Relaxed crystal structures

Cd6PdO8 (Fm-3m), relaxed in r2SCAN+rVV10:
{"group": "Fm-3m", "cell": {"a": 9.278}, "sites": [["Cd", "24d", 0, 0.25, 0.25], ["Pd", "4a", 0, 0, 0], ["O", "8c", 0.25, 0.25, 0.25], ["O", "24e", 0.2176, 0, 0]]}
